Relaxed surfaces of SrCaN (R3m)

Miller indices refer to the conventional cell with roughly a = 3.7 Å, c = 19.9 Å. A slab's termination, or an adsorbate's site, needn't be the most stable one. Unless it was free, the lattice is the bulk crystal's, which may come from another functional.

A (0001) slab (2 Ca, 2 N and 2 Sr atoms), relaxed in r2SCAN with the first 2 atoms held:
6
Lattice="3.7088 0 0 -1.8544 3.2119 0 0 0 24.7374" pbc="T T F"
Sr 1.854 1.071 10.311
Ca 0 2.141 14.426
Ca 0 0 7.7
N 0 2.141 8.823
N 1.854 1.071 15.692
Sr 0 0 17.043

A (1 0 -1 10) slab (9 Ca, 9 N and 9 Sr atoms), relaxed in r2SCAN with the first 11 atoms held:
27
Lattice="3.7088 0 0 0 12.6439 0 0 0 30.1411" pbc="T T F"
Ca 0 10.154 12.189
Sr 1.854 3.432 12.826
N 0 1.776 13.45
Ca 1.854 0.23 13.898
Sr 0 6.152 14.534
N 1.854 4.496 15.158
Ca 0 2.95 15.607
Sr 1.854 8.872 16.243
N 0 7.215 16.867
Ca 1.854 5.67 17.315
Sr 0 11.592 17.952
Sr 0 7.598 7.782
N 1.854 6.133 8.665
Ca 0 4.693 9.042
Sr 1.854 10.549 9.383
N 0 8.962 10.008
Ca 1.854 7.428 10.625
Sr 0 0.724 11.12
N 1.854 11.7 11.682
N 1.854 9.921 18.639
Ca 0 8.37 19.024
Sr 1.854 1.783 19.531
N 0 0.043 20.28
Ca 1.854 11.21 20.706
Sr 0 4.51 21.582
N 1.854 2.821 21.776
Ca 0 1.369 22.302

A (10-17) slab (7 Ca, 7 N and 7 Sr atoms), relaxed in r2SCAN with the first 9 atoms held:
21
Lattice="3.7088 0 0 -1.8544 10.0701 0 0 0 28.7852" pbc="T T F"
Sr 1.854 4.651 11.991
N 0 2.913 12.325
Ca 1.854 1.313 12.504
Sr 0 7.042 14.136
N 1.854 5.303 14.47
Ca 0 3.704 14.649
Sr 1.854 9.432 16.281
N 0 7.694 16.615
Ca 1.854 6.094 16.795
Sr 0 9.68 7.735
N 1.854 8.07 8.326
Ca 0 6.593 8.458
Sr 0 2.254 9.823
N 1.854 0.537 10.144
Ca 1.854 9.011 10.488
Sr 1.854 1.833 18.348
N 0 0.011 18.775
Ca 0 8.509 18.925
N 1.854 2.461 20.74
Sr 0 4.155 20.832
Ca 0 0.928 20.988

A (01-18) slab (8 Ca, 8 N and 8 Sr atoms), relaxed in r2SCAN with the first 12 atoms held:
24
Lattice="3.7088 0 0 0 10.8904 0 0 0 32.6623" pbc="T T F"
Sr 1.854 0.827 13.06
N 1.854 9.163 13.274
Ca 1.854 6.737 13.651
Sr 0 9.192 15.044
N 0 6.637 15.258
Ca 0 4.211 15.635
Sr 1.854 6.666 17.027
N 1.854 4.111 17.241
Ca 1.854 1.685 17.619
Sr 0 4.139 19.011
N 0 1.585 19.225
Ca 0 10.049 19.602
Ca 0 3.21 7.693
N 1.854 3 9.064
Ca 1.854 0.776 9.717
Sr 0 3.464 10.845
N 0 0.712 11.254
Ca 0 9.24 11.72
Sr 1.854 1.548 21.038
Ca 1.854 7.476 21.041
N 1.854 9.878 21.218
N 0 7.036 22.575
Sr 0 9.478 22.969
Sr 1.854 5.69 23.511
